Relaxed structures from a DFT study of an O vacancy near the interface of amorphous Al2O3 on β-Ga2O3(-201)

They can include metastable forms and reference structures, such as a clean host or a free molecule. Learned potentials proposed many of the starting structures, and made any amorphous part.

A reaction's end (Al48Ga60HO161, charge +1), relaxed in r2SCAN:
270
Lattice="10.5862 0 0 0.3246 10.5813 0 0 0 25.3893" pbc="T T T"
Al 0.467 9.936 0.024
Ga 5.977 8.67 0.125
Ga 3.686 6.652 0.205
Ga 9.882 2.254 0.344
Ga 7.834 0.13 0.42
Ga 1.691 4.235 0.432
O 3.378 4.852 0.832
O 5.453 6.935 0.803
O 0.985 2.676 1.096
O 0.393 5.515 1.083
O 7.601 9.071 1.066
O 4.771 9.935 1.127
O 9.597 0.459 1.189
O 3.887 1.899 1.249
O 6.208 3.993 1.171
O 8.383 6.125 1.174
O 6.652 1.403 1.293
O 2.629 7.677 1.299
O 10.492 8.486 1.325
O 1.86 10.426 1.32
O 8.821 3.362 1.438
Ga 6.464 5.867 2.02
Ga 4.342 3.742 2.082
Ga 2.084 1.595 2.228
Ga 1.044 7.171 2.23
Ga 8.695 8.012 2.191
Ga 3.221 9.268 2.165
Ga 5.082 0.771 2.422
Ga 7.268 2.869 2.487
Ga 9.383 4.933 2.474
Ga 10.85 10.103 2.628
O 4.95 5.286 3.128
O 2.769 3.2 3.171
O 7.132 7.343 3.196
O 3.335 0.379 3.322
O 9.889 6.711 3.27
O 5.509 2.488 3.372
O 7.665 4.617 3.357
O 2.067 6.029 3.436
O 1.516 8.828 3.4
O 0.638 1.07 3.489
O 4.292 8.184 3.46
O 9.277 9.421 3.492
O 8.321 1.744 3.632
O 10.516 3.932 3.589
O 6.45 10.247 3.57
Ga 3.791 6.473 3.922
Ga 5.995 8.523 4.033
Ga 10.014 2.256 4.132
Ga 1.66 4.35 4.056
Ga 7.804 0.076 4.171
Ga 9.735 6.901 5.13
Ga 3.233 0.519 5.17
Ga 5.394 2.584 5.231
Ga 7.559 4.737 5.192
Ga 1.426 8.948 5.225
O 9.241 5.232 5.741
O 0.83 7.301 5.747
O 4.921 0.9 5.839
O 7.088 3.057 5.768
O 3.669 6.579 5.848
O 3.098 9.434 5.785
O 4.234 3.813 5.93
O 1.488 4.5 5.928
O 6.383 5.926 5.918
O 10.848 10.194 5.927
O 7.718 0.198 6.044
O 2.091 1.719 5.966
O 9.878 2.404 5.989
O 8.587 8.074 6.026
O 5.873 8.706 5.981
Ga 4.841 5.336 6.944
Ga 7.025 7.391 6.928
Ga 4.076 8.242 6.868
Ga 9.362 9.615 6.925
Ga 0.51 1.177 6.958
Ga 8.131 2.046 7.037
Ga 2.676 3.277 6.955
Ga 10.289 4.159 6.977
Ga 1.873 6.226 6.953
Ga 6.368 10.44 7.079
O 2.519 7.775 7.93
O 9.334 0.779 7.988
O 6.571 1.472 8.024
O 0.931 2.915 7.99
O 8.75 3.588 8.018
O 3.108 5.032 7.976
O 0.337 5.673 7.998
O 5.279 7.135 7.985
O 4.579 9.906 8.119
O 1.498 0.073 8.183
O 3.74 2.233 8.187
O 5.908 4.323 8.204
O 8.073 6.434 8.208
O 10.273 8.537 8.199
Ga 3.071 0.686 8.818
Ga 5.419 2.659 8.816
Ga 7.589 4.759 8.821
Ga 9.771 6.863 8.792
Ga 1.395 8.957 8.77
H 4.756 9.445 8.963
Ga 7.335 9.409 9.563
Ga 9.2 0.905 9.868
Ga 0.773 3.074 9.863
Ga 2.982 5.157 9.859
Ga 5.24 7.209 9.895
O 0.322 1.367 10.382
O 2.496 3.467 10.387
O 4.684 5.561 10.426
O 6.916 7.733 10.377
O 9.004 9.802 10.356
O 4.051 8.478 10.534
O 3.102 0.667 10.643
O 8.046 2.134 10.607
O 10.207 4.275 10.614
O 1.835 6.365 10.631
O 9.678 7.012 10.642
O 1.269 9.11 10.611
O 6.178 10.57 10.563
O 5.296 2.778 10.661
O 7.474 4.912 10.667
Ga 1.347 0.304 11.647
Ga 6.494 1.507 11.605
Ga 2.46 7.897 11.641
Ga 10.058 8.761 11.633
Ga 4.674 10.003 11.635
Ga 3.531 2.433 11.692
Ga 8.667 3.679 11.665
Ga 5.713 4.529 11.731
Ga 0.262 5.796 11.685
Ga 7.894 6.672 11.696
O 1.98 1.83 12.647
O 2.888 9.616 12.644
O 10.69 10.305 12.593
O 4.733 1.174 12.703
O 6.941 3.313 12.73
O 4.13 3.975 12.671
O 6.322 6.099 12.672
O 8.547 8.184 12.672
O 7.525 0.459 12.813
O 9.726 2.593 12.812
O 1.311 4.696 12.825
O 9.121 5.436 12.756
O 0.692 7.555 12.757
O 5.692 8.914 12.818
O 3.478 6.863 12.903
Ga 9.215 0.922 13.347
Ga 0.821 3.031 13.4
Ga 7.375 9.364 13.401
Ga 2.968 5.18 13.454
Ga 5.165 7.285 13.472
Al 2.798 9.74 14.426
Al 4.675 1.215 14.516
Al 6.894 3.389 14.534
Al 9.139 5.51 14.587
Al 0.562 7.655 14.581
O 4.456 10.155 14.923
O 6.303 1.765 14.983
O 1.301 0.261 15.123
O 8.556 3.884 15.058
O 0.193 5.984 15.093
O 2.169 8.242 15.139
O 9.089 0.992 15.177
O 0.745 2.939 15.221
O 5.673 4.543 15.196
O 7.266 9.501 15.242
O 3.53 2.319 15.342
O 2.886 5.068 15.257
O 8.011 6.689 15.303
O 5.33 7.38 15.309
O 9.99 8.767 15.385
Al 6.437 6.081 15.923
Al 1.861 1.726 16.003
Al 7.307 0.684 16.11
Al 4.068 3.907 16.089
Al 9.643 2.748 16.212
Al 5.565 9.063 16.159
Al 10.501 10.364 16.168
Al 1.359 5.164 16.439
Al 8.463 8.3 16.418
O 5.643 0.139 17.048
O 7.972 2.271 17.049
Al 2.343 8.316 16.951
O 0.113 1.384 17.114
O 10.475 4.188 17.182
O 3.952 9.055 17.248
O 8.723 10.211 17.23
O 1.506 6.79 17.335
O 6.748 8.084 17.328
O 2.65 4.175 17.417
O 6.937 5.249 17.387
O 1.045 9.468 17.439
O 2.61 1.044 17.539
O 5.095 3.518 17.654
O 9.312 7.194 17.695
Al 4.096 0.146 17.913
Al 6.974 3.405 18.084
Al 1.082 0.435 18.28
Al 8.217 5.939 18.358
Al 3.809 4.109 18.715
Al 0.329 7.418 18.684
Al 7.79 0.53 18.819
Al 10.216 4.099 18.916
O 8.463 4.249 18.985
Al 6.625 8.262 19.105
O 6.622 1.909 19.16
O 10.702 5.742 19.553
O 2.102 7.899 19.624
O 4.369 0.434 19.666
O 4.173 5.551 19.661
O 7.482 6.799 19.715
O 4.923 8.33 19.713
O 7.54 9.625 19.705
O 9.135 0.681 19.897
O 0.462 2.865 19.857
O 10.3 8.58 19.919
O 1.163 0.169 19.951
O 3.488 2.93 19.995
Al 3.607 7.166 20.113
Al 5.215 2.055 20.278
Al 1.941 3.057 20.815
Al 1.231 9.099 20.843
Al 4.412 9.703 20.795
Al 10.525 1.268 20.899
Al 9.054 9.594 20.861
O 5.815 3.707 20.975
Al 5.03 5.287 21.337
Al 0.329 5.812 21.3
Al 7.988 6.484 21.387
O 1.665 4.648 21.669
O 9.244 5.229 21.843
O 4.085 6.851 21.803
O 2.911 9.419 21.77
O 8.644 8.021 21.921
O 10.599 10.232 21.924
O 5.396 1.463 21.981
O 1.573 1.814 21.955
O 0.904 7.313 22.004
O 6.41 6.229 22.075
O 5.534 9.306 22.097
O 9.495 2.201 22.247
O 8.141 10.53 22.333
Al 6.155 0.057 22.753
Al 5.608 3.126 22.762
O 4.293 4.401 22.774
Al 5.484 7.627 22.824
Al 8.893 3.73 22.898
Al 9.262 0.634 23.211
Al 2.648 4.748 23.166
O 7.194 3.695 23.497
Al 3.105 9.395 23.557
Al 1.74 1.707 23.675
Al 0.977 7.36 23.733
Al 8.625 8.287 23.666
O 6.92 7.951 24.001
O 3.055 0.516 24.111
O 2.062 3.394 24.153
O 2.186 6.114 24.227
O 9.864 7.037 24.248
O 4.267 8.137 24.201
O 1.529 8.938 24.273
O 0.238 1.019 24.368
O 5.274 2.407 24.416
O 9.746 4.132 24.427
O 9.41 9.719 24.416
O 6.199 10.484 24.517
O 8.255 1.665 24.698
Al 4.489 0.965 25.146
Al 6.824 2.875 25.14
Al 9.579 5.654 25.298

A reaction's end (Al48Ga60HO161, charge +1), relaxed in r2SCAN:
270
Lattice="10.5862 0 0 0.3246 10.5813 0 0 0 25.3893" pbc="T T T"
Al 0.466 9.934 0.023
Ga 5.979 8.672 0.125
Ga 3.689 6.655 0.205
Ga 9.885 2.252 0.34
Ga 7.833 0.132 0.415
Ga 1.694 4.24 0.424
O 3.382 4.854 0.826
O 5.456 6.938 0.803
O 0.988 2.68 1.089
O 0.396 5.513 1.087
O 7.603 9.073 1.064
O 4.772 9.937 1.115
O 9.594 0.459 1.188
O 3.885 1.905 1.232
O 6.224 4.007 1.151
O 8.392 6.127 1.178
O 6.657 1.409 1.284
O 2.625 7.676 1.295
O 10.49 8.482 1.329
O 1.851 10.422 1.309
O 8.842 3.362 1.443
Ga 6.47 5.869 2.018
Ga 4.347 3.752 2.071
Ga 2.082 1.598 2.209
Ga 1.051 7.169 2.24
Ga 8.701 8.01 2.187
Ga 3.221 9.268 2.155
Ga 5.08 0.78 2.405
Ga 7.285 2.873 2.47
Ga 9.402 4.929 2.479
Ga 10.848 10.102 2.627
O 4.952 5.293 3.131
O 2.777 3.196 3.174
O 7.141 7.345 3.19
O 3.317 0.379 3.282
O 5.51 2.526 3.318
O 9.899 6.707 3.277
O 7.677 4.615 3.353
O 2.078 6.027 3.449
O 4.298 8.185 3.446
O 1.512 8.825 3.398
O 0.641 1.067 3.487
O 9.276 9.423 3.499
O 6.45 10.257 3.547
O 8.323 1.747 3.64
O 10.526 3.926 3.604
Ga 3.799 6.481 3.952
Ga 6 8.529 4.012
Ga 1.674 4.345 4.077
Ga 7.798 0.08 4.169
Ga 10.021 2.249 4.151
Ga 3.156 0.551 5.118
Ga 9.754 6.891 5.135
Ga 5.359 2.689 5.157
Ga 7.574 4.72 5.187
Ga 1.44 8.944 5.226
O 4.861 0.999 5.671
O 7.064 3.05 5.757
O 9.242 5.23 5.751
O 0.837 7.309 5.761
O 3.108 9.45 5.753
O 4.202 3.857 5.928
O 1.486 4.504 5.946
O 6.378 5.906 5.89
O 3.674 6.622 5.873
O 5.937 8.723 5.949
O 10.864 10.201 5.934
O 2.055 1.747 5.953
O 9.861 2.388 6.007
O 8.612 8.062 6.042
O 7.671 0.165 6.055
Ga 7.029 7.358 6.873
Ga 9.378 9.615 6.904
Ga 6.179 10.563 6.89
Ga 0.53 1.17 6.999
Ga 8.113 2.035 7.035
Ga 2.677 3.266 6.987
Ga 10.29 4.157 6.99
Ga 4.826 5.368 6.951
Ga 1.894 6.241 6.961
Ga 4.104 8.35 6.955
O 9.321 0.759 7.994
O 6.541 1.42 7.993
O 0.918 2.914 7.999
O 8.726 3.586 8.014
O 3.104 5.033 7.991
O 0.333 5.686 7.999
O 5.307 7.129 7.964
O 2.528 7.792 7.955
O 4.756 9.899 7.974
O 1.566 0.064 8.197
O 3.74 2.182 8.185
O 5.9 4.311 8.19
O 8.056 6.452 8.212
O 10.258 8.559 8.219
H 7.397 9.304 8.233
Ga 3.256 0.507 8.774
Ga 5.41 2.643 8.8
Ga 7.571 4.769 8.816
Ga 9.765 6.871 8.792
Ga 1.39 8.973 8.786
Ga 9.195 0.916 9.87
Ga 0.789 3.056 9.87
Ga 2.981 5.164 9.871
Ga 5.178 7.268 9.851
Ga 7.331 9.396 9.874
O 0.313 1.357 10.383
O 2.501 3.471 10.386
O 4.684 5.594 10.411
O 6.87 7.703 10.413
O 9.034 9.813 10.406
O 5.846 0.021 10.61
O 3.119 0.648 10.621
O 8.03 2.13 10.606
O 10.209 4.257 10.615
O 1.822 6.358 10.646
O 9.662 7.007 10.648
O 4.001 8.461 10.592
O 1.251 9.102 10.63
O 5.295 2.787 10.65
O 7.47 4.91 10.668
Ga 1.35 0.294 11.632
Ga 4.634 9.999 11.636
Ga 6.479 1.55 11.657
Ga 3.53 2.425 11.668
Ga 8.666 3.67 11.656
Ga 5.696 4.545 11.712
Ga 0.256 5.781 11.682
Ga 7.889 6.647 11.718
Ga 2.454 7.885 11.659
Ga 10.081 8.747 11.673
O 1.977 1.827 12.625
O 10.7 10.302 12.618
O 4.726 1.187 12.711
O 6.929 3.308 12.728
O 4.122 3.977 12.653
O 6.318 6.085 12.693
O 8.523 8.19 12.66
O 2.874 9.621 12.66
O 7.523 0.456 12.821
O 9.717 2.587 12.812
O 1.301 4.689 12.833
O 9.117 5.429 12.761
O 0.682 7.546 12.775
O 5.685 8.919 12.817
O 3.465 6.856 12.929
Ga 9.216 0.914 13.354
Ga 0.818 3.018 13.394
Ga 7.363 9.367 13.421
Ga 2.962 5.167 13.459
Ga 5.156 7.286 13.47
Al 2.789 9.743 14.437
Al 4.664 1.218 14.521
Al 6.886 3.389 14.536
Al 9.136 5.505 14.594
Al 0.56 7.651 14.6
O 4.45 10.156 14.928
O 6.296 1.765 14.985
O 1.293 0.262 15.134
O 8.547 3.881 15.057
O 0.189 5.98 15.103
O 9.083 0.992 15.184
O 0.736 2.932 15.217
O 5.664 4.541 15.199
O 2.164 8.243 15.152
O 3.521 2.319 15.347
O 2.879 5.061 15.263
O 8.008 6.688 15.304
O 5.33 7.383 15.309
O 7.261 9.502 15.254
O 9.983 8.766 15.391
Al 6.431 6.08 15.92
Al 1.852 1.728 16.01
Al 7.3 0.688 16.118
Al 4.061 3.905 16.095
Al 9.636 2.745 16.211
Al 5.558 9.063 16.166
Al 10.497 10.364 16.173
Al 1.355 5.162 16.444
Al 8.457 8.301 16.425
O 7.965 2.274 17.048
Al 2.339 8.316 16.963
O 5.637 0.141 17.051
O 0.107 1.386 17.12
O 10.47 4.185 17.181
O 8.717 10.212 17.235
O 1.5 6.789 17.337
O 6.744 8.085 17.333
O 3.947 9.056 17.254
O 2.644 4.173 17.424
O 6.932 5.25 17.387
O 1.038 9.468 17.445
O 2.604 1.044 17.544
O 5.091 3.517 17.657
O 9.307 7.194 17.698
Al 4.09 0.148 17.916
Al 6.97 3.405 18.086
Al 1.076 0.435 18.284
Al 8.211 5.939 18.359
Al 3.806 4.11 18.719
Al 0.323 7.416 18.686
Al 7.787 0.528 18.825
Al 10.212 4.098 18.916
O 8.459 4.249 18.985
Al 6.621 8.262 19.11
O 6.621 1.907 19.16
O 10.699 5.74 19.552
O 2.1 7.9 19.621
O 4.366 0.435 19.667
O 4.17 5.554 19.661
O 7.479 6.798 19.718
O 4.92 8.331 19.715
O 7.537 9.624 19.71
O 9.135 0.68 19.898
O 0.459 2.864 19.856
O 10.296 8.578 19.921
O 1.162 0.167 19.953
O 3.486 2.93 19.996
Al 3.603 7.167 20.114
Al 5.212 2.055 20.274
Al 1.938 3.056 20.813
Al 1.229 9.098 20.844
Al 4.409 9.704 20.796
Al 10.524 1.267 20.9
Al 9.053 9.593 20.864
O 5.812 3.709 20.967
Al 5.029 5.29 21.335
Al 0.328 5.812 21.299
Al 7.986 6.484 21.389
O 1.664 4.648 21.666
O 9.244 5.23 21.841
O 4.083 6.851 21.804
O 2.909 9.416 21.769
O 8.643 8.021 21.924
O 10.599 10.231 21.925
O 5.397 1.463 21.976
O 1.571 1.813 21.953
O 0.904 7.312 22.002
O 6.408 6.229 22.076
O 5.531 9.307 22.097
O 9.496 2.201 22.245
O 8.142 10.532 22.331
Al 6.156 0.058 22.749
Al 5.608 3.127 22.753
O 4.293 4.401 22.769
Al 5.482 7.627 22.825
Al 8.895 3.731 22.896
Al 9.262 0.635 23.21
Al 2.649 4.749 23.162
O 7.195 3.696 23.486
Al 3.103 9.393 23.555
Al 1.74 1.707 23.672
Al 0.976 7.358 23.732
Al 8.625 8.286 23.668
O 6.919 7.952 24
O 3.055 0.515 24.104
O 2.064 3.394 24.149
O 2.181 6.11 24.226
O 9.864 7.037 24.249
O 4.265 8.135 24.199
O 1.527 8.936 24.27
O 0.239 1.019 24.366
O 5.274 2.409 24.406
O 9.747 4.135 24.425
O 9.409 9.72 24.415
O 6.203 10.488 24.512
O 8.258 1.669 24.693
Al 4.489 0.966 25.135
Al 6.823 2.88 25.128
Al 9.581 5.654 25.301

A reaction's end (Al48Ga60HO161, charge +1), relaxed in r2SCAN:
270
Lattice="10.5862 0 0 0.3246 10.5813 0 0 0 25.3893" pbc="T T T"
Al 0.462 9.937 0.024
Ga 5.971 8.671 0.121
Ga 3.677 6.654 0.205
Ga 9.88 2.254 0.342
Ga 7.829 0.13 0.418
Ga 1.687 4.234 0.433
O 3.374 4.852 0.831
O 5.446 6.935 0.797
O 0.983 2.674 1.097
O 0.39 5.512 1.087
O 7.595 9.071 1.064
O 4.767 9.937 1.121
O 9.591 0.459 1.191
O 3.884 1.901 1.244
O 6.213 4 1.165
O 8.382 6.116 1.176
O 6.652 1.405 1.294
O 2.615 7.678 1.296
O 10.48 8.484 1.33
O 1.852 10.422 1.318
O 8.829 3.357 1.449
Ga 6.457 5.865 2.011
Ga 4.339 3.748 2.078
Ga 2.082 1.593 2.223
Ga 1.038 7.172 2.24
Ga 8.692 8.011 2.188
Ga 3.214 9.268 2.16
Ga 5.079 0.773 2.415
Ga 7.274 2.868 2.482
Ga 9.382 4.931 2.483
Ga 10.838 10.099 2.628
O 4.942 5.292 3.13
O 2.77 3.197 3.174
O 7.132 7.334 3.176
O 3.329 0.379 3.308
O 5.508 2.508 3.348
O 9.883 6.708 3.276
O 7.667 4.601 3.372
O 2.065 6.028 3.439
O 4.288 8.184 3.436
O 1.494 8.825 3.407
O 0.636 1.06 3.491
O 9.263 9.428 3.502
O 10.517 3.927 3.595
O 6.448 10.251 3.564
O 8.312 1.75 3.659
Ga 3.784 6.483 3.936
Ga 5.994 8.515 3.996
Ga 10.019 2.249 4.132
Ga 1.662 4.349 4.061
Ga 7.794 0.08 4.192
Ga 9.732 6.9 5.138
Ga 3.203 0.519 5.156
Ga 5.366 2.636 5.19
Ga 7.563 4.72 5.206
Ga 1.393 8.957 5.236
O 9.243 5.225 5.747
O 4.904 0.952 5.771
O 7.056 3.046 5.814
O 0.824 7.3 5.755
O 3.076 9.43 5.756
O 2.067 1.722 5.95
O 4.215 3.834 5.934
O 1.483 4.499 5.932
O 6.387 5.924 5.898
O 3.656 6.609 5.857
O 5.9 8.685 5.921
O 9.882 2.387 5.993
O 8.59 8.08 6.028
O 10.808 10.189 5.972
O 7.655 0.234 6.085
Ga 4.82 5.387 6.916
Ga 7.03 7.382 6.918
Ga 6.226 10.379 6.939
Ga 0.536 1.151 6.991
Ga 8.188 2.045 6.993
Ga 2.656 3.267 6.957
Ga 10.297 4.163 6.988
Ga 1.885 6.237 6.952
Ga 4.071 8.329 6.954
Ga 9.312 9.608 6.991
O 9.302 0.784 8.024
O 0.915 2.906 7.99
O 8.736 3.581 8.004
O 3.106 5.024 7.983
O 0.347 5.67 8.005
O 5.288 7.124 7.958
O 2.52 7.769 7.96
O 4.702 9.879 7.973
O 6.491 1.525 8.129
O 1.551 0.056 8.202
O 3.696 2.189 8.174
O 5.901 4.363 8.171
O 8.084 6.424 8.202
O 10.28 8.528 8.22
Ga 3.24 0.505 8.772
Ga 5.244 2.825 8.846
Ga 7.587 4.758 8.819
Ga 9.779 6.853 8.803
Ga 1.397 8.958 8.793
H 6.711 1.06 8.96
Ga 7.371 9.342 9.544
Ga 9.238 0.873 9.922
Ga 0.804 3.056 9.864
Ga 2.974 5.186 9.866
Ga 5.203 7.264 9.852
O 0.351 1.354 10.393
O 2.519 3.478 10.381
O 4.688 5.586 10.406
O 6.895 7.719 10.378
O 9.027 9.775 10.387
O 5.924 0.028 10.52
O 3.149 0.652 10.616
O 8.045 2.111 10.594
O 10.22 4.252 10.611
O 1.82 6.37 10.646
O 4.015 8.456 10.583
O 1.266 9.104 10.631
O 5.292 2.807 10.672
O 7.472 4.897 10.663
O 9.668 6.993 10.652
Ga 1.378 0.283 11.645
Ga 4.702 9.996 11.564
Ga 6.503 1.522 11.65
Ga 3.539 2.43 11.688
Ga 8.673 3.671 11.657
Ga 5.704 4.553 11.732
Ga 0.259 5.782 11.691
Ga 7.893 6.668 11.692
Ga 2.464 7.896 11.664
Ga 10.072 8.749 11.661
O 1.996 1.825 12.635
O 10.706 10.304 12.606
O 4.758 1.179 12.691
O 6.941 3.305 12.724
O 4.132 3.98 12.672
O 6.327 6.101 12.679
O 8.546 8.171 12.681
O 2.888 9.62 12.654
O 7.543 0.455 12.827
O 9.73 2.583 12.805
O 1.315 4.687 12.829
O 9.121 5.42 12.755
O 0.689 7.547 12.771
O 5.702 8.931 12.793
O 3.476 6.859 12.924
Ga 9.234 0.913 13.361
Ga 0.828 3.018 13.394
Ga 7.382 9.362 13.402
Ga 2.969 5.176 13.465
Ga 5.166 7.304 13.456
Al 2.801 9.739 14.429
Al 4.679 1.211 14.508
Al 6.897 3.384 14.533
Al 9.142 5.503 14.586
Al 0.565 7.651 14.594
O 4.463 10.152 14.921
O 6.306 1.761 14.982
O 1.305 0.259 15.13
O 8.558 3.877 15.056
O 0.196 5.978 15.098
O 2.171 8.241 15.146
O 9.095 0.993 15.187
O 0.746 2.931 15.217
O 5.674 4.538 15.194
O 7.27 9.499 15.243
O 3.534 2.314 15.338
O 2.887 5.063 15.267
O 8.017 6.684 15.304
O 5.34 7.385 15.296
O 9.992 8.765 15.392
Al 6.438 6.08 15.914
Al 1.865 1.724 16.005
Al 7.308 0.682 16.112
Al 4.07 3.9 16.091
Al 9.645 2.741 16.212
Al 5.569 9.062 16.157
Al 10.505 10.361 16.176
Al 1.36 5.16 16.444
Al 8.464 8.298 16.419
O 5.647 0.137 17.05
Al 2.346 8.314 16.956
O 0.117 1.384 17.12
O 7.971 2.269 17.051
O 10.476 4.183 17.181
O 3.956 9.054 17.248
O 8.724 10.209 17.233
O 1.507 6.787 17.337
O 6.749 8.082 17.327
O 2.646 4.164 17.421
O 6.934 5.249 17.383
O 1.048 9.466 17.445
O 2.615 1.043 17.541
O 5.095 3.516 17.655
O 9.312 7.192 17.696
Al 4.1 0.144 17.913
Al 6.974 3.404 18.084
Al 1.088 0.434 18.282
Al 8.214 5.939 18.355
Al 3.807 4.106 18.716
Al 0.328 7.416 18.685
Al 7.788 0.529 18.82
Al 10.214 4.098 18.915
O 8.461 4.25 18.983
Al 6.623 8.261 19.105
O 6.621 1.908 19.161
O 10.702 5.74 19.553
O 2.101 7.899 19.625
O 4.37 0.432 19.666
O 4.17 5.549 19.661
O 7.48 6.797 19.715
O 4.922 8.328 19.713
O 7.538 9.623 19.706
O 9.133 0.68 19.899
O 0.459 2.864 19.858
O 10.298 8.578 19.92
O 1.162 0.169 19.953
O 3.487 2.928 19.997
Al 3.605 7.164 20.112
Al 5.214 2.054 20.277
Al 1.939 3.056 20.815
Al 1.23 9.098 20.843
Al 4.41 9.701 20.794
Al 10.523 1.267 20.899
Al 9.052 9.593 20.861
O 5.812 3.707 20.974
Al 5.027 5.287 21.337
Al 0.327 5.811 21.3
Al 7.985 6.482 21.387
O 1.663 4.647 21.669
O 9.242 5.228 21.844
O 4.083 6.849 21.803
O 2.909 9.418 21.77
O 8.642 8.019 21.922
O 10.598 10.231 21.925
O 5.395 1.462 21.98
O 1.57 1.814 21.955
O 0.902 7.311 22.005
O 6.407 6.228 22.075
O 5.532 9.306 22.096
O 9.493 2.2 22.247
O 8.139 10.529 22.333
Al 6.154 0.056 22.751
Al 5.605 3.125 22.759
O 4.29 4.4 22.773
Al 5.481 7.626 22.823
Al 8.891 3.73 22.898
Al 9.26 0.633 23.21
Al 2.646 4.748 23.166
O 7.192 3.695 23.493
Al 3.1 9.396 23.555
Al 1.736 1.708 23.675
Al 0.973 7.359 23.734
Al 8.622 8.285 23.666
O 6.916 7.951 24
O 3.051 0.517 24.11
O 2.058 3.395 24.154
O 2.182 6.114 24.227
O 4.263 8.139 24.199
O 9.86 7.035 24.251
O 1.524 8.938 24.273
O 0.235 1.019 24.369
O 5.27 2.409 24.414
O 9.742 4.128 24.431
O 9.407 9.718 24.416
O 6.198 10.486 24.515
O 8.252 1.666 24.698
Al 4.485 0.965 25.142
Al 6.82 2.877 25.135
Al 9.578 5.651 25.301
